Relaxed surfaces of Sr3Ga2O6 (I4/mmm)

Miller indices refer to the conventional cell with roughly a = 3.9 Å, c = 20.1 Å. A slab's termination, or an adsorbate's site, needn't be the most stable one. Unless it was free, the lattice is the bulk crystal's, which may come from another functional.

A (101) slab (6 Ga, 18 O and 9 Sr atoms), relaxed in r2SCAN+rVV10:
33
Lattice="3.8392 0 0 -1.9196 10.2244 0 0 0 26.0764" pbc="T T F"
O 0 2.078 7.589
Ga 1.92 2.528 7.915
O 1.92 4.259 8.463
Sr 1.92 6.622 8.766
O 0 8.388 8.883
Sr 1.92 10.194 9.128
O 1.92 1.551 9.55
Sr 0 3.621 10.014
O 0 6.006 10.503
Ga 0 7.871 10.759
O 1.92 8.239 10.831
O 0 1.261 11.409
Ga 1.92 1.64 11.52
O 1.92 3.479 11.902
Sr 1.92 5.935 12.389
O 0 7.859 12.738
Sr 1.92 9.504 13.038
O 1.92 0.923 13.339
Sr 0 2.848 13.687
O 0 5.304 14.175
Ga 0 7.142 14.556
O 1.92 7.522 14.668
O 0 0.544 15.246
Ga 1.92 0.912 15.318
O 1.92 2.777 15.573
Sr 1.92 5.162 16.062
O 0 7.231 16.526
Sr 1.92 8.814 16.948
O 1.92 0.394 17.194
Sr 0 2.161 17.311
O 0 4.524 17.613
Ga 0 6.255 18.161
O 1.92 6.705 18.488

A (001) slab (4 Ga, 12 O and 6 Sr atoms), relaxed in r2SCAN+rVV10:
22
Lattice="3.8392 0 0 0 3.8392 0 0 0 33.3324" pbc="T T F"
O 0 0 7.697
Sr 1.92 1.92 8.007
Ga 0 0 9.549
O 1.92 0 9.947
O 0 1.92 9.947
Sr 1.92 1.92 11.645
O 1.92 0 13.339
O 0 1.92 13.339
Ga 0 0 13.725
Sr 1.92 1.92 15.293
O 0 0 15.59
O 1.92 1.92 17.743
Sr 0 0 18.039
Ga 1.92 1.92 19.607
O 1.92 0 19.993
O 0 1.92 19.993
Sr 0 0 21.687
O 1.92 0 23.386
O 0 1.92 23.386
Ga 1.92 1.92 23.784
Sr 0 0 25.326
O 1.92 1.92 25.635

A (215) slab (14 Ga, 42 O and 21 Sr atoms), relaxed in r2SCAN+rVV10:
77
Lattice="8.5846 0 0 -4.2923 10.9214 0 0 0 27.9739" pbc="T T F"
O 2.081 0.518 7.998
Ga -0.604 10.655 8.176
O -0.067 9.012 8.535
O 4.908 0.834 8.955
Sr 3.222 2.848 9.18
O 1.349 4.616 9.238
Sr 2.417 9.521 9.23
Ga 0.819 0.374 9.41
Sr -0.056 6.713 9.522
O 7.644 0.984 9.62
O -3.553 9.601 10.119
O 2.377 7.379 10.182
O 4.011 4.811 10.252
Ga 2.371 5.536 10.538
O 1.726 1.455 10.625
Ga 5.922 1.121 10.714
Sr -0.128 3.367 10.714
O -1.682 5.387 10.947
Sr 4.99 7.163 11.003
Sr -0.939 10.164 11.013
O 4.236 1.793 11.4
O 1.635 10.309 11.448
O 0.873 5.559 11.779
O -0.8 7.996 11.763
O 6.83 2.083 12.118
Sr 5.112 4.09 12.302
Sr 4.228 10.896 12.308
Ga 2.539 1.826 12.403
Ga -0.867 6.247 12.431
Sr 1.744 7.972 12.59
O 3.477 6.025 12.677
O 0.816 2.488 12.902
O 2.541 0.09 13.167
O 6.038 6.299 13.429
O 4.329 8.712 13.366
Sr 5.156 0.762 13.785
O 3.398 2.826 13.806
Ga -0.877 2.489 13.914
Sr 1.717 4.723 13.987
Ga 4.311 6.958 14.06
O 0.036 6.621 14.168
Sr -1.722 8.685 14.189
O 5.98 3.148 14.545
O 7.69 0.735 14.607
O 0.892 9.357 14.806
O 2.618 6.959 15.072
O -0.043 3.422 15.297
Sr 1.69 1.475 15.384
Ga 4.301 3.2 15.543
Ga 0.895 7.621 15.571
Sr -1.678 5.357 15.672
Sr 3.498 9.473 15.666
O 5.188 7.364 15.856
O 4.234 1.451 16.211
O 2.561 3.888 16.195
O -2.493 10.06 16.526
O -0.803 7.654 16.574
Sr 7.028 2.284 16.97
O 5.116 4.06 17.027
Sr 0.08 10.205 16.961
Sr 3.562 6.08 17.26
O 1.708 7.992 17.348
Ga -2.488 8.326 17.26
Ga 1.063 3.911 17.436
O -0.577 4.636 17.722
O 1.057 2.068 17.792
O 2.694 10.767 17.855
O 4.375 8.463 18.354
Sr 3.49 2.734 18.452
Ga 2.615 9.073 18.564
O 2.085 4.83 18.736
Sr -3.276 10.847 18.744
Sr 0.211 6.599 18.794
O -1.474 8.613 19.019
O 3.5 0.435 19.439
Ga -0.254 9.713 19.798
O 1.353 8.929 19.975

A (110) slab (8 Ga, 24 O and 12 Sr atoms), relaxed in r2SCAN+rVV10 with the first 18 atoms held:
44
Lattice="5.4294 0 0 -2.7147 10.0425 0 0 0 26.2588" pbc="T T F"
Sr 2.715 0 11.772
Ga 0 2.08 11.772
Sr 2.715 3.649 11.772
O 0 3.945 11.772
O 2.715 6.098 11.772
Sr 0 6.394 11.772
Ga 2.715 7.963 11.772
O 1.357 1.694 13.129
O 4.072 1.694 13.129
O -1.357 8.348 13.129
O 1.357 8.348 13.129
Sr 0 0 14.487
Ga 2.715 2.08 14.487
Sr 0 3.649 14.487
O 2.715 3.945 14.487
O 0 6.098 14.487
Sr 2.715 6.394 14.487
Ga 0 7.963 14.487
O 1.356 1.791 7.826
O 1.359 8.252 7.826
Sr 0 0 8.754
Sr -0.029 3.685 9.043
Sr 2.744 6.357 9.043
Ga 2.499 2.142 9.133
Ga 0.215 7.9 9.133
O 2.727 3.984 9.292
O -0.012 6.058 9.292
O 4.038 1.636 10.087
O -1.324 8.406 10.087
O 1.27 1.618 10.536
O 1.444 8.424 10.536
O 3.985 1.618 15.722
O -1.27 8.424 15.722
O 1.324 1.636 16.172
O 1.391 8.406 16.172
O 0.012 3.984 16.967
O 2.703 6.058 16.967
Ga -0.215 2.142 17.126
Ga 2.93 7.9 17.126
Sr 2.686 3.685 17.215
Sr 0.029 6.357 17.215
Sr 2.715 0 17.505
O 4.07 1.791 18.433
O -1.356 8.252 18.433

A (316) slab (18 Ga, 54 O and 27 Sr atoms), relaxed in r2SCAN+rVV10 with the first 39 atoms held:
99
Lattice="11.7346 0 0 5.0242 11.0521 0 0 0 27.6773" pbc="T T F"
Sr 1.866 1.819 11.659
O 4.632 7.229 11.76
Ga 7.442 3.285 11.988
Ga 12.887 4.811 12.265
O 3.962 0.866 12.494
Sr 6.728 6.277 12.595
O 6.83 1.563 12.69
O 11.615 3.389 12.704
O 9.342 7.089 12.69
Sr 11.735 8.002 12.697
O 14.127 8.915 12.704
Sr 5.007 9.726 12.8
O 2.748 4.085 12.901
Ga 5.558 0.14 13.13
Ga 11.003 1.666 13.407
O 7.102 8.774 13.635
Sr 4.844 3.132 13.736
O 9.731 0.244 13.846
O 7.458 3.944 13.832
Sr 9.851 4.857 13.839
O 12.243 5.77 13.846
O 9.97 9.47 13.832
Sr 3.122 6.582 13.941
O 0.864 0.941 14.042
Ga 8.698 8.048 14.271
Ga 14.143 9.574 14.548
O 5.218 5.629 14.776
Sr 7.984 11.04 14.877
O 5.574 0.8 14.973
Sr 7.966 1.713 14.98
O 10.359 2.626 14.987
O 8.086 6.326 14.973
O 12.871 8.152 14.987
Sr 12.973 3.438 15.083
O 15.739 8.849 15.184
Ga 6.814 4.904 15.412
Ga 12.259 6.43 15.689
O 3.334 2.485 15.918
Sr 6.1 7.896 16.019
O 2.121 4.531 7.812
Ga 3.483 5.683 8.089
O 5.22 5.552 8.39
Ga 1.796 3.08 9.004
O 12.235 1.679 9.139
Sr 7.413 4.669 9.243
O 9.847 5.217 9.189
Sr 12.138 6.29 9.224
O 14.713 7.082 9.158
Sr 5.616 7.965 9.508
O 3.368 2.584 9.771
Ga 11.716 0.076 10.082
O 15.465 9.648 10.213
O 7.908 2.348 10.315
O 7.602 6.973 10.303
Sr 10.404 3.177 10.358
O 12.811 4.174 10.404
O 10.643 7.618 10.447
Sr 5.463 1.54 10.472
O 6.488 10.206 10.608
Ga 9.349 6.334 10.684
Sr 3.771 4.89 10.796
Ga 14.745 7.957 11.081
O 5.814 4.017 11.444
Sr 8.811 9.25 11.386
Sr 8.542 0.077 11.495
O 10.988 0.987 11.549
O 13.538 6.524 11.52
O 11.18 10.359 11.526
O 8.724 4.643 11.569
O 10.977 5.071 16.109
O 8.713 8.727 16.129
O 6.163 3.19 16.158
O 13.887 5.697 16.234
Sr 11.159 9.637 16.182
O 13.545 10.408 16.152
Sr 10.89 0.465 16.291
Ga 4.956 1.758 16.596
Sr 4.196 4.825 16.881
Ga 10.352 3.381 16.993
O 6.502 10.561 17.069
O 9.058 2.096 17.231
Sr 14.238 8.174 17.205
O 6.89 5.541 17.274
Sr 9.297 6.537 17.319
O 12.099 2.742 17.374
O 11.793 7.366 17.362
O 4.236 0.066 17.464
Ga 7.985 9.638 17.595
O 4.598 7.131 17.907
Sr 2.351 1.75 18.169
Sr 12.288 5.046 18.434
O 4.988 2.632 18.519
Sr 7.564 3.424 18.453
O 9.854 4.498 18.488
O 7.466 8.035 18.538
Ga 6.17 6.634 18.674
O 2.747 4.162 19.288
Ga 4.484 4.032 19.588
O 5.846 5.184 19.865

A (310) slab (18 Ga, 54 O and 27 Sr atoms), relaxed in r2SCAN+rVV10 with the first 37 atoms held:
99
Lattice="11.7346 0 0 5.4544 10.3899 0 0 0 26.3264" pbc="T T F"
O 1.136 1.396 11.342
O 6.83 4.838 11.342
O 9.731 6.591 11.342
O 15.425 10.033 11.342
Ga 2.408 0.037 11.949
O 4.004 1.002 11.949
Sr 6.1 2.269 11.949
Sr 9.223 4.156 11.949
Sr 12.345 6.043 11.949
O 14.441 7.31 11.949
Ga 16.037 8.275 11.949
O 8.714 1.721 12.556
O 11.615 3.474 12.556
O 5.574 6.916 12.556
O 8.475 8.669 12.556
Sr 11.107 1.039 13.163
Sr 2.494 2.926 13.163
O 4.59 4.193 13.163
Ga 6.186 5.158 13.163
Ga 9.747 7.31 13.163
O 11.343 8.275 13.163
Sr 13.438 9.541 13.163
O 1.764 0.357 13.77
O 7.458 3.799 13.77
O 10.359 5.552 13.77
O 16.053 8.994 13.77
O 6.474 1.076 14.377
Ga 8.07 2.041 14.377
Ga 11.631 4.193 14.377
O 13.227 5.158 14.377
Sr 3.588 6.425 14.377
Sr 6.71 8.312 14.377
Sr 9.833 10.199 14.377
O 9.342 0.682 14.984
O 12.243 2.435 14.984
O 6.202 5.877 14.984
O 9.103 7.63 14.984
O 7.381 3.203 7.644
O 6.505 8.585 7.926
Sr 9.664 2.885 8.242
O 3.492 6.648 8.286
O 9.616 10.296 8.273
Sr 6.496 1.13 8.363
Ga 5.274 7.199 8.422
Ga 8.299 9 8.423
Sr 13.2 5.18 8.531
O 9.121 7.384 8.778
O 9.221 0.54 8.872
O 12.323 2.487 8.898
O 6.209 5.725 8.939
Ga 6.74 3.963 9.195
Sr 11.7 0.009 9.436
Sr 3.108 1.771 9.543
O 10.84 4.601 9.649
Ga 10.387 6.387 9.595
O 12.089 7.139 9.586
Sr 14.138 8.511 9.586
O 5.21 2.951 9.663
O 8.155 2.759 10.154
O 4.945 8.02 10.154
O 7.775 9.704 10.159
O 7.048 0.027 10.741
Ga 8.674 0.995 10.688
Ga 12.279 3.1 10.677
O 13.796 4.221 10.701
Sr 4.353 5.319 10.728
Sr 7.334 7.169 10.72
Sr 10.428 9.191 10.772
Ga 1.805 1.083 15.639
O 3.431 2.051 15.586
Sr 5.505 3.277 15.555
Sr 8.599 5.299 15.606
Sr 11.58 7.148 15.599
O 13.871 8.247 15.625
Ga 15.388 9.368 15.649
O 8.158 2.764 16.168
O 10.988 4.448 16.172
O 7.778 9.709 16.173
Sr 13.529 3.957 16.741
O 3.844 5.329 16.74
Ga 5.546 6.081 16.731
O 5.093 7.867 16.677
O 10.723 9.517 16.663
Sr 7.37 0.307 16.784
Sr 10.513 2.069 16.89
Ga 9.193 8.505 17.131
O 9.724 6.743 17.387
O 15.344 9.98 17.429
O 1.258 1.538 17.455
O 6.812 5.084 17.548
Sr 14.468 7.287 17.796
Ga 7.634 3.468 17.903
Ga 10.659 5.269 17.904
Sr 3.983 0.948 17.963
O 12.441 5.82 18.04
O 6.317 2.172 18.053
Sr 6.269 9.583 18.084
O 9.428 3.883 18.4
O 8.552 9.265 18.683

A (314) slab (18 Ga, 54 O and 27 Sr atoms), relaxed in r2SCAN+rVV10 with the first 35 atoms held:
99
Lattice="10.403 0 0 1.4168 12.0575 0 0 0 25.818" pbc="T T F"
Ga 1.3 3.514 11.038
Ga 6.978 0.402 11.24
Sr 3.522 9.365 11.406
O 0.573 1.766 11.537
O 3.1 3.303 11.476
O 1.282 7.795 11.537
Sr 9.695 6.195 11.729
O 7.705 4.595 11.921
O 8.413 10.624 11.921
O 5.886 9.088 11.982
Sr 5.464 3.025 12.052
Ga 2.008 11.988 12.218
Ga 7.687 8.876 12.42
Sr 2.814 5.781 12.586
O 0.573 4.211 12.717
O 1.282 10.24 12.717
O 3.808 11.777 12.656
Sr 8.986 2.611 12.909
O 6.996 1.012 13.101
O 7.705 7.04 13.101
O 5.178 5.504 13.162
Sr 6.172 11.499 13.232
Ga 1.3 8.404 13.398
Ga 6.978 5.292 13.6
Sr 2.105 2.197 13.766
O 3.1 8.193 13.836
O 10.268 0.627 13.897
O 10.976 6.656 13.897
Sr 9.695 11.085 14.089
O 4.47 1.92 14.342
O 6.996 3.456 14.281
O 7.705 9.485 14.281
Sr 5.464 7.915 14.412
Ga 0.591 4.82 14.578
Ga 6.27 1.708 14.78
O 11.464 11.131 7.647
Ga 9.829 10.382 7.842
O 2.402 6.212 8.047
Sr 4.16 7.937 8.046
O 9.475 8.639 8.041
Sr 10.594 4.873 8.181
O 4.132 2.07 8.326
Sr 6.344 1.858 8.52
O 8.579 3.344 8.518
O 8.669 11.468 8.648
O 6.452 7.982 8.706
Ga 2.408 10.507 8.78
O 4.232 10.446 8.927
Sr 3.581 4.205 9.021
Ga 8.214 7.666 8.984
O 1.982 8.769 9.147
Sr 9.834 1.391 9.227
O 1.264 2.969 9.208
O 8.642 5.924 9.366
Sr 6.635 10.292 9.672
O 5.936 4.241 9.782
Ga 7.752 4.287 9.843
Ga 2.051 6.953 9.775
Sr 2.897 1.021 9.983
O 1.893 11.411 10.339
O 1.199 5.381 10.376
O 3.813 6.983 10.429
O 7.929 1.75 10.604
Sr 10.458 9.649 10.662
O 5.199 0.519 10.795
O 8.446 8.257 10.773
Sr 6.075 6.597 10.947
Sr 2.911 10.683 14.871
O 2.37 4.704 15.023
O 10.944 9.023 15.045
O 10.044 3.472 15.214
Sr 8.931 7.631 15.156
O 5.173 10.297 15.389
O 7.788 11.899 15.442
O 7.093 5.869 15.479
Sr 4.673 4.202 15.835
Ga 10.221 0.936 15.975
O 1.633 0.982 16.036
Ga 6.935 10.327 16.043
Sr 2.351 6.988 16.146
O 10.747 11.356 16.452
O 6.306 2.253 16.61
Sr 8.138 3.831 16.591
O 7.004 8.511 16.671
Sr 3.988 1.018 16.797
Ga 11.175 9.614 16.834
O 4.754 6.834 16.891
Ga 6.578 6.773 17.038
O 2.534 9.299 17.112
O 10.72 5.812 17.17
O 9.393 1.878 17.3
Sr 1.226 3.365 17.298
O 3.437 3.153 17.492
Sr 7.378 0.35 17.637
O 9.914 8.641 17.777
Sr 4.826 9.343 17.772
O 6.585 11.068 17.771
Ga 9.56 6.898 17.976
O 7.925 6.149 18.171

A (211) slab (24 Ga, 72 O and 36 Sr atoms), relaxed in r2SCAN+rVV10 with the first 50 atoms held:
132
Lattice="10.403 0 0 -4.2504 16.6348 0 0 0 25.6641" pbc="T T F"
O 1.282 2.986 10.977
O -0.844 11.303 10.977
Sr -1.417 6.726 11.121
Sr -3.542 15.044 11.121
O 8.413 2.15 11.266
O 6.288 10.467 11.266
Sr 5.464 5.826 11.432
Sr 3.339 14.144 11.432
O 3.1 5.222 11.641
O 0.975 13.54 11.641
O 1.99 0.508 11.832
Ga 1.3 4.762 11.8
O -0.135 8.826 11.832
Ga -0.826 13.08 11.8
O 6.996 7.99 12.121
O 4.871 16.307 12.121
Ga 7.687 3.736 12.154
Ga 5.561 12.054 12.154
O 5.886 3.276 12.313
O 3.761 11.594 12.313
Sr 3.522 2.672 12.521
Sr 1.397 10.989 12.521
O 0.573 6.349 12.688
O -1.552 14.666 12.688
Sr 0 1.772 12.832
Sr -2.125 10.089 12.832
O 7.705 5.513 12.976
O 5.579 13.83 12.976
Sr 6.881 0.872 13.143
Sr 4.756 9.189 13.143
O 4.517 0.268 13.351
O 2.391 8.585 13.351
O 1.282 3.872 13.543
Ga 0.591 8.125 13.51
O -0.844 12.189 13.543
Ga -1.534 16.443 13.51
O 8.413 3.036 13.832
O 6.288 11.353 13.832
Ga 6.978 7.099 13.865
Ga 4.853 15.417 13.865
O 5.178 6.639 14.023
O 3.053 14.957 14.023
Sr 2.814 6.035 14.232
Sr 0.689 14.353 14.232
O 1.99 1.395 14.398
O -0.135 9.712 14.398
Sr -0.708 5.135 14.543
Sr -2.834 13.453 14.543
O 9.121 0.559 14.687
O 6.996 8.876 14.687
Sr 0.074 0.264 7.778
O -3.508 14.092 7.95
O -1.328 5.512 8.097
O 2.148 6.433 8.195
Sr 4.658 7.382 8.238
Sr 2.436 15.652 8.248
O 0.052 14.843 8.263
O 1.224 2.196 8.444
O -0.683 10.761 8.405
Ga 0.318 6.43 8.55
O 8.192 1.243 8.625
O 5.582 4.935 8.586
O 3.441 13.404 8.606
Ga -1.763 14.691 8.603
O 5.764 9.584 8.724
Ga 7.34 5.569 8.815
Ga 5.227 13.86 8.835
Sr 2.758 4.23 9.1
Sr 0.693 12.498 9.11
Sr -2.803 11.42 9.207
O -0.13 7.993 9.337
O -2.34 16.325 9.252
Sr -0.725 3.354 9.37
O 4.963 15.603 9.444
O 6.891 7.188 9.525
Sr 6.161 2.59 9.73
Sr 4.019 10.846 9.773
Ga -0.058 9.783 9.853
Ga 2.051 1.475 10.012
O 3.866 1.933 10.055
O 0.541 5.351 10.141
O 1.747 10.285 10.106
O -1.656 13.657 10.139
Ga 8.363 0.443 10.411
O 7.686 4.55 10.393
Ga 6.188 8.731 10.401
O 5.595 12.889 10.372
O 2.335 16.421 10.556
O 4.41 8.101 10.672
Sr 2.013 7.691 10.833
Sr -0.075 16.015 10.84
Sr 6.264 4.17 14.832
Sr 4.102 12.482 14.824
O 3.867 3.761 14.992
O 1.693 12.075 15.109
Ga 2.089 3.131 15.263
O 0.592 7.311 15.271
Ga -0.085 11.418 15.253
O -1.567 15.607 15.292
O 7.737 6.511 15.524
O 5.683 14.84 15.525
O 6.531 1.577 15.558
O 4.411 9.929 15.609
Ga 6.226 10.386 15.652
Ga 8.336 2.079 15.811
Sr 4.258 1.015 15.891
Sr 2.116 9.272 15.934
O 1.387 4.673 16.139
O -0.936 12.894 16.221
O 8.408 3.869 16.327
Sr -1.4 8.508 16.294
O 6.367 12.171 16.412
Sr 0.677 0.441 16.457
Sr 5.52 7.632 16.564
Sr 3.335 15.998 16.554
Ga 0.938 6.293 16.849
Ga -1.2 14.636 16.829
O 2.514 2.278 16.94
O 0.086 10.618 17.039
Ga 7.96 5.432 17.114
O 2.696 6.927 17.078
Ga 5.79 13.805 17.062
O 0.586 15.093 17.058
O 7.053 9.666 17.22
O 8.96 1.101 17.259
Sr 3.62 4.48 17.426
Sr 1.591 12.845 17.416
O 3.976 13.654 17.401
O 6.13 5.428 17.469
O -0.797 6.35 17.567
O -2.868 14.404 17.714
Sr -2.199 11.597 17.886
